Relaxed structures from a DFT study of the etch step *PH2 + *PH → *P + PH3(g) (PH3 forming from PH2 and a neighbouring PH; once the site has reacted with 3 HF) on bare InP(110)

They can include metastable forms and reference structures, such as a clean host or a free molecule. Learned potentials proposed many of the starting structures, and made any amorphous part.

A slab (30 In and 30 P atoms), relaxed in r2SCAN+rVV10 with the first 24 atoms held:
60
Lattice="12.4857 0 0 0 11.7716 0 0 0 22.5" pbc="T T F"
P 2.082 1.655 6
P 6.243 1.657 6.001
P 10.404 1.655 6
P 2.081 7.543 6.002
P 6.243 7.545 6.001
P 10.405 7.543 6.002
In 0 0.414 6.651
In 4.163 0.413 6.651
In 8.323 0.413 6.651
In 0 6.3 6.651
In 4.162 6.301 6.651
In 8.323 6.301 6.651
In 2.083 2.927 8.23
In 6.243 2.928 8.231
In 10.403 2.927 8.23
In 2.08 8.813 8.234
In 6.243 8.815 8.232
In 10.406 8.813 8.234
P 0 4.403 8.308
P 4.162 4.407 8.311
P 8.323 4.407 8.311
P 0 10.293 8.313
P 4.161 10.292 8.313
P 8.325 10.292 8.313
In 0 0.011 10.391
In 4.163 0.011 10.391
In 8.324 0.011 10.391
P 2.082 1.509 10.389
P 6.243 1.51 10.39
P 10.404 1.509 10.389
In 0 5.892 10.388
In 4.162 5.896 10.39
In 8.323 5.896 10.39
P 2.08 7.393 10.39
P 6.243 7.395 10.39
P 10.405 7.393 10.39
In 2.081 2.928 12.547
In 6.243 2.928 12.548
In 10.405 2.927 12.546
P 0 4.406 12.468
P 4.162 4.406 12.469
P 8.324 4.406 12.469
In 2.081 8.813 12.547
In 6.243 8.813 12.549
In 10.405 8.813 12.546
P 0 10.292 12.469
P 4.162 10.292 12.469
P 8.324 10.292 12.469
In 0 0.416 14.129
In 4.161 0.415 14.128
In 8.324 0.415 14.129
In 0 6.302 14.127
In 4.162 6.302 14.128
In 8.324 6.301 14.128
P 2.081 1.658 14.778
P 6.243 1.657 14.778
P 10.405 1.658 14.778
P 2.081 7.543 14.778
P 6.243 7.543 14.779
P 10.405 7.543 14.778

A slab (1 F, 1 H, 30 In and 30 P atoms), relaxed in r2SCAN+rVV10 with the first 24 atoms held:
62
Lattice="12.4857 0 0 0 11.7716 0 0 0 22.5" pbc="T T F"
P 2.082 1.655 6
P 6.243 1.657 6.001
P 10.404 1.655 6
P 2.081 7.543 6.002
P 6.243 7.545 6.001
P 10.405 7.543 6.002
In 0 0.414 6.651
In 4.163 0.413 6.651
In 8.323 0.413 6.651
In 0 6.3 6.651
In 4.162 6.301 6.651
In 8.323 6.301 6.651
In 2.083 2.927 8.23
In 6.243 2.928 8.231
In 10.403 2.927 8.23
In 2.08 8.813 8.234
In 6.243 8.815 8.232
In 10.406 8.813 8.234
P 0 4.403 8.308
P 4.162 4.407 8.311
P 8.323 4.407 8.311
P 0 10.293 8.313
P 4.161 10.292 8.313
P 8.325 10.292 8.313
In 4.143 0.011 10.382
In 8.341 0.011 10.384
P 2.069 1.51 10.399
P 6.239 1.483 10.366
P 10.412 1.512 10.399
In 4.166 5.899 10.402
In 8.335 5.912 10.387
In 12.484 5.879 10.401
P 2.076 7.384 10.386
P 6.245 7.403 10.391
P 10.419 7.395 10.384
In 12.477 11.766 10.403
In 6.288 3.038 12.394
P 4.166 10.253 12.433
P 8.337 10.259 12.444
In 2.082 2.952 12.538
In 10.38 2.964 12.538
P 4.163 4.431 12.508
P 12.483 4.417 12.504
P 8.346 4.475 12.453
In 2.059 8.789 12.547
P 12.457 10.267 12.478
In 10.385 8.719 12.599
In 6.264 8.752 12.597
In 3.96 0.305 14.106
In 8.568 0.31 14.122
In 12.482 0.395 14.119
In 4.178 6.346 14.188
In 12.44 6.314 14.193
P 6.265 1.383 14.413
In 8.264 6.039 14.501
P 2.047 1.688 14.809
P 10.462 1.715 14.821
P 2.06 7.549 14.785
P 10.349 7.503 14.825
P 6.243 7.573 14.82
H 6.304 2.294 15.496
F 7.995 4.495 15.756

A slab (1 F, 1 H, 30 In and 30 P atoms), relaxed in r2SCAN+rVV10 with the first 24 atoms held:
62
Lattice="12.4857 0 0 0 11.7716 0 0 0 22.5" pbc="T T F"
P 2.082 1.655 6
P 6.243 1.657 6.001
P 10.404 1.655 6
P 2.081 7.543 6.002
P 6.243 7.545 6.001
P 10.405 7.543 6.002
In 0 0.414 6.651
In 4.163 0.413 6.651
In 8.323 0.413 6.651
In 0 6.3 6.651
In 4.162 6.301 6.651
In 8.323 6.301 6.651
In 2.083 2.927 8.23
In 6.243 2.928 8.231
In 10.403 2.927 8.23
In 2.08 8.813 8.234
In 6.243 8.815 8.232
In 10.406 8.813 8.234
P 0 4.403 8.308
P 4.162 4.407 8.311
P 8.323 4.407 8.311
P 0 10.293 8.313
P 4.161 10.292 8.313
P 8.325 10.292 8.313
In 0.007 0.005 10.401
In 4.142 0.001 10.403
In 8.334 0.011 10.384
P 2.08 1.511 10.389
P 6.237 1.486 10.362
P 10.409 1.506 10.393
In 0.005 5.877 10.393
In 4.157 5.904 10.394
In 8.324 5.905 10.39
P 2.07 7.392 10.388
P 6.242 7.403 10.401
P 10.416 7.385 10.383
In 6.226 2.988 12.423
P 8.328 10.254 12.439
In 10.417 2.934 12.54
P 0.023 4.386 12.469
P 4.143 4.428 12.491
P 8.333 4.408 12.473
In 2.094 8.813 12.544
In 10.431 8.798 12.537
P 0.007 10.308 12.494
P 4.147 10.317 12.466
In 2.104 2.88 12.573
In 6.198 8.818 12.576
In 8.51 0.318 14.114
In 0.012 6.291 14.118
In 8.316 6.321 14.119
In 0.028 0.423 14.176
In 4.155 6.339 14.158
P 6.216 1.355 14.415
In 3.931 0.049 14.511
P 2.063 1.701 14.83
P 10.433 1.692 14.812
P 10.413 7.534 14.765
P 2.063 7.561 14.788
P 6.251 7.555 14.806
H 6.362 2.234 15.516
F 4.189 10.577 16.028

A slab (2 F, 2 H, 30 In and 30 P atoms), relaxed in r2SCAN+rVV10 with the first 24 atoms held:
64
Lattice="12.4857 0 0 0 11.7716 0 0 0 22.5" pbc="T T F"
P 2.082 1.655 6
P 6.243 1.657 6.001
P 10.404 1.655 6
P 2.081 7.543 6.002
P 6.243 7.545 6.001
P 10.405 7.543 6.002
In 0 0.414 6.651
In 4.163 0.413 6.651
In 8.323 0.413 6.651
In 0 6.3 6.651
In 4.162 6.301 6.651
In 8.323 6.301 6.651
In 2.083 2.927 8.23
In 6.243 2.928 8.231
In 10.403 2.927 8.23
In 2.08 8.813 8.234
In 6.243 8.815 8.232
In 10.406 8.813 8.234
P 0 4.403 8.308
P 4.162 4.407 8.311
P 8.323 4.407 8.311
P 0 10.293 8.313
P 4.161 10.292 8.313
P 8.325 10.292 8.313
P 6.233 1.44 10.316
P 2.067 1.501 10.382
P 10.407 1.497 10.388
In 0.005 5.867 10.405
In 4.143 5.896 10.403
In 8.365 5.952 10.36
P 2.067 7.396 10.408
P 6.238 7.386 10.389
P 10.444 7.425 10.398
In 4.113 11.758 10.419
In 8.35 11.764 10.4
In 12.483 11.758 10.419
In 6.313 3.126 12.174
P 8.404 4.472 12.443
P 0.008 4.333 12.456
P 4.161 4.387 12.505
In 6.206 8.816 12.538
P 0.007 10.323 12.538
P 4.146 10.311 12.491
P 8.297 10.292 12.469
In 2.107 2.847 12.569
In 10.398 2.867 12.565
In 2.083 8.805 12.59
In 10.41 8.84 12.569
F 6.841 1.752 13.7
In 12.479 6.237 14.096
In 8.314 6.351 14.123
In 12.472 0.438 14.246
In 4.141 6.318 14.153
In 8.315 0.24 14.324
In 3.786 11.619 14.656
P 2.08 1.704 14.836
P 10.33 1.658 14.831
P 2.036 7.495 14.801
P 10.423 7.526 14.772
P 6.228 7.562 14.782
P 6.191 11.679 15.788
F 3.071 10.211 15.875
H 6.24 0.988 16.698
H 6.236 10.616 16.714

A slab (3 F, 3 H, 30 In and 30 P atoms), relaxed in r2SCAN+rVV10 with the first 24 atoms held:
66
Lattice="12.4857 0 0 0 11.7716 0 0 0 22.5" pbc="T T F"
P 2.082 1.655 6
P 6.243 1.657 6.001
P 10.404 1.655 6
P 2.081 7.543 6.002
P 6.243 7.545 6.001
P 10.405 7.543 6.002
In 0 0.414 6.651
In 4.163 0.413 6.651
In 8.323 0.413 6.651
In 0 6.3 6.651
In 4.162 6.301 6.651
In 8.323 6.301 6.651
In 2.083 2.927 8.23
In 6.243 2.928 8.231
In 10.403 2.927 8.23
In 2.08 8.813 8.234
In 6.243 8.815 8.232
In 10.406 8.813 8.234
P 0 4.403 8.308
P 4.162 4.407 8.311
P 8.323 4.407 8.311
P 0 10.293 8.313
P 4.161 10.292 8.313
P 8.325 10.292 8.313
P 6.23 1.448 10.317
In 4.107 0 10.414
P 2.049 1.494 10.381
P 10.412 1.495 10.386
In 0.009 5.857 10.418
In 4.132 5.892 10.398
In 8.388 5.95 10.366
P 2.067 7.396 10.412
P 6.242 7.364 10.363
P 10.454 7.424 10.399
In 12.471 11.739 10.426
In 8.352 11.769 10.406
In 6.356 3.141 12.176
P 8.421 4.506 12.432
In 6.219 8.879 12.417
P 0.012 4.341 12.487
P 4.151 4.349 12.481
P 4.142 10.327 12.489
P 8.318 10.308 12.493
P 12.46 10.289 12.536
In 2.09 2.813 12.582
In 10.385 2.878 12.555
In 2.077 8.817 12.583
In 10.375 8.772 12.606
F 6.835 1.699 13.638
In 3.948 6.22 14.146
In 12.442 6.238 14.147
In 12.452 0.417 14.222
In 8.349 0.279 14.345
P 6.231 7.271 14.426
In 8.494 5.957 14.533
In 3.843 11.624 14.676
P 2.074 1.65 14.847
P 10.363 1.69 14.833
P 1.99 7.536 14.834
P 10.418 7.538 14.838
H 6.064 8.153 15.521
P 6.224 0.077 15.818
F 8.109 4.614 15.941
F 3.428 10.07 15.864
H 6.291 1.284 16.545
H 6.249 10.94 16.898

A slab (3 F, 3 H, 30 In and 30 P atoms), relaxed in r2SCAN+rVV10 with the first 24 atoms held:
66
Lattice="12.4857 0 0 0 11.7716 0 0 0 22.5" pbc="T T F"
P 2.082 1.655 6
P 6.243 1.657 6.001
P 10.404 1.655 6
P 2.081 7.543 6.002
P 6.243 7.545 6.001
P 10.405 7.543 6.002
In 0 0.414 6.651
In 4.163 0.413 6.651
In 8.323 0.413 6.651
In 0 6.3 6.651
In 4.162 6.301 6.651
In 8.323 6.301 6.651
In 2.083 2.927 8.23
In 6.243 2.928 8.231
In 10.403 2.927 8.23
In 2.08 8.813 8.234
In 6.243 8.815 8.232
In 10.406 8.813 8.234
P 0 4.403 8.308
P 4.162 4.407 8.311
P 8.323 4.407 8.311
P 0 10.293 8.313
P 4.161 10.292 8.313
P 8.325 10.292 8.313
P 6.232 1.445 10.318
In 8.351 -0.001 10.405
P 2.055 1.498 10.382
P 10.418 1.488 10.383
In 0.016 5.862 10.416
In 4.117 5.893 10.41
In 8.374 5.953 10.353
P 2.064 7.406 10.413
P 6.233 7.365 10.363
P 10.449 7.42 10.403
In 0.003 11.738 10.427
In 4.106 11.766 10.415
In 6.26 3.134 12.185
P 8.4 4.442 12.413
In 6.193 8.879 12.418
P 0.02 4.342 12.48
P 4.132 4.415 12.486
P 0.035 10.291 12.541
P 4.133 10.336 12.502
P 8.31 10.3 12.485
In 2.124 2.833 12.577
In 10.418 2.862 12.552
In 2.123 8.748 12.638
In 10.422 8.84 12.565
F 6.857 1.737 13.653
In 0.027 6.233 14.146
In 8.484 6.26 14.123
In 12.477 0.424 14.224
In 8.333 0.266 14.331
P 6.189 7.265 14.424
In 3.937 5.914 14.561
In 3.815 11.654 14.682
P 10.355 1.668 14.821
P 10.459 7.554 14.809
P 2.066 1.692 14.854
P 2.03 7.512 14.873
H 6.32 8.148 15.523
P 6.206 0.076 15.808
F 3.352 10.116 15.868
F 4.388 4.596 15.973
H 6.256 1.273 16.552
H 6.23 10.925 16.876

A slab (3 F, 3 H, 30 In and 30 P atoms), relaxed in r2SCAN+rVV10 with the first 24 atoms held:
66
Lattice="12.4857 0 0 0 11.7716 0 0 0 25" pbc="T T F"
P 2.082 1.655 6
P 6.243 1.657 6.001
P 10.404 1.655 6
P 2.081 7.543 6.002
P 6.243 7.545 6.001
P 10.405 7.543 6.002
In 0 0.414 6.651
In 4.163 0.413 6.651
In 8.323 0.413 6.651
In 0 6.3 6.651
In 4.162 6.301 6.651
In 8.323 6.301 6.651
In 2.083 2.927 8.23
In 6.243 2.928 8.231
In 10.403 2.927 8.23
In 2.08 8.813 8.234
In 6.243 8.815 8.232
In 10.406 8.813 8.234
P 0 4.403 8.308
P 4.162 4.407 8.311
P 8.323 4.407 8.311
P 0 10.293 8.313
P 4.161 10.292 8.313
P 8.325 10.292 8.313
P 6.231 1.449 10.318
In 4.109 0 10.414
P 2.05 1.493 10.38
P 10.413 1.494 10.385
In 0.008 5.856 10.42
In 4.134 5.893 10.398
In 8.387 5.951 10.365
P 2.068 7.395 10.414
P 6.242 7.365 10.365
P 10.454 7.424 10.399
In 12.472 11.738 10.427
In 8.351 11.769 10.406
In 6.357 3.142 12.176
P 8.422 4.505 12.429
In 6.219 8.879 12.42
P 0.011 4.34 12.488
P 4.15 4.349 12.48
P 4.144 10.327 12.488
P 8.318 10.309 12.495
P 12.462 10.287 12.537
In 2.09 2.813 12.58
In 10.385 2.876 12.554
In 2.08 8.817 12.585
In 10.376 8.773 12.605
F 6.833 1.703 13.641
In 3.947 6.218 14.147
In 12.44 6.24 14.146
In 12.452 0.417 14.223
In 8.346 0.281 14.346
P 6.232 7.271 14.426
In 8.496 5.958 14.528
In 3.842 11.625 14.674
P 2.075 1.65 14.847
P 10.362 1.689 14.833
P 1.99 7.535 14.835
P 10.417 7.541 14.839
H 6.07 8.152 15.524
P 6.222 0.072 15.818
F 8.114 4.611 15.935
F 3.419 10.067 15.855
H 6.288 1.271 16.561
H 6.248 10.921 16.887

A slab (3 F, 30 In and 29 P atoms), relaxed in r2SCAN+rVV10 with the first 24 atoms held:
62
Lattice="12.4857 0 0 0 11.7716 0 0 0 25" pbc="T T F"
P 2.08 1.66 6
P 6.24 1.66 6
P 10.4 1.66 6
P 2.08 7.54 6
P 10.4 7.54 6
P 6.24 7.55 6
In 0 0.41 6.65
In 4.16 0.41 6.65
In 8.32 0.41 6.65
In 0 6.3 6.65
In 4.16 6.3 6.65
In 8.32 6.3 6.65
In 2.08 2.93 8.23
In 6.24 2.93 8.23
In 10.4 2.93 8.23
In 2.08 8.81 8.23
In 6.24 8.81 8.23
In 10.41 8.81 8.23
P 0 4.4 8.31
P 4.16 4.41 8.31
P 8.32 4.41 8.31
P 0 10.29 8.31
P 4.16 10.29 8.31
P 8.32 10.29 8.31
P 6.274 1.464 10.302
In 0.011 0.016 10.403
In 4.158 0.018 10.413
In 8.371 0.014 10.374
P 2.09 1.518 10.421
P 10.42 1.524 10.414
In 12.457 5.809 10.445
In 4.112 5.919 10.383
In 8.355 5.931 10.363
P 2.011 7.366 10.372
P 6.233 7.364 10.366
P 10.431 7.409 10.4
In 6.193 3.079 12.253
P 8.341 4.456 12.428
P 4.118 10.161 12.386
P 8.251 10.281 12.432
P 0.009 4.302 12.545
P 4.105 4.496 12.5
In 6.218 8.749 12.523
In 2.001 8.762 12.526
P 12.452 10.312 12.495
In 10.349 2.876 12.627
In 10.375 8.832 12.561
In 2.161 2.819 12.665
F 4.711 1.59 12.974
F 7.16 2.061 13.878
In 8.298 6.312 14.116
In 12.446 6.265 14.126
In 4.048 0.069 14.234
In 8.171 0.268 14.226
In 4.132 6.382 14.159
In 12.417 0.359 14.258
P 10.384 7.541 14.78
P 2.013 7.56 14.793
P 6.242 7.574 14.801
P 2.079 1.525 14.932
P 10.276 1.571 14.872
F 6.105 11.633 14.939

A slab (3 F, 30 In and 29 P atoms), relaxed in r2SCAN+rVV10 with the first 24 atoms held:
62
Lattice="12.4857 0 0 0 11.7716 0 0 0 25" pbc="T T F"
P 2.082 1.655 6
P 6.243 1.657 6.001
P 10.404 1.655 6
P 2.081 7.543 6.002
P 6.243 7.545 6.001
P 10.405 7.543 6.002
In 0 0.414 6.651
In 4.163 0.413 6.651
In 8.323 0.413 6.651
In 0 6.3 6.651
In 4.162 6.301 6.651
In 8.323 6.301 6.651
In 2.083 2.927 8.23
In 6.243 2.928 8.231
In 10.403 2.927 8.23
In 2.08 8.813 8.234
In 6.243 8.815 8.232
In 10.406 8.813 8.234
P 0 4.403 8.308
P 4.162 4.407 8.311
P 8.323 4.407 8.311
P 0 10.293 8.313
P 4.161 10.292 8.313
P 8.325 10.292 8.313
P 6.239 1.45 10.31
In 4.123 0.001 10.389
In 8.359 0 10.393
P 2.066 1.506 10.396
P 10.413 1.51 10.399
In 4.13 5.912 10.394
In 8.37 5.922 10.383
In 12.48 5.857 10.437
P 2.059 7.409 10.416
P 6.246 7.361 10.361
P 10.433 7.425 10.415
In 12.477 11.762 10.414
In 6.28 3.187 12.13
P 4.23 10.258 12.431
P 12.479 4.346 12.541
P 4.135 4.435 12.508
P 8.368 4.487 12.466
P 8.273 10.281 12.455
P 12.465 10.305 12.515
In 2.105 2.881 12.573
In 10.346 2.897 12.577
In 6.271 8.7 12.551
In 2.077 8.835 12.592
In 10.376 8.786 12.637
F 6.244 1.55 13.6
In 4.367 0.246 14.215
In 8.119 0.278 14.245
In 12.47 0.411 14.218
In 4.196 6.347 14.2
In 12.446 6.296 14.176
In 8.29 6.062 14.523
P 2.247 1.606 14.821
P 10.246 1.641 14.841
P 2.065 7.531 14.79
P 10.376 7.517 14.823
P 6.257 7.573 14.808
F 6.237 11.501 15.219
F 8.185 4.533 15.802
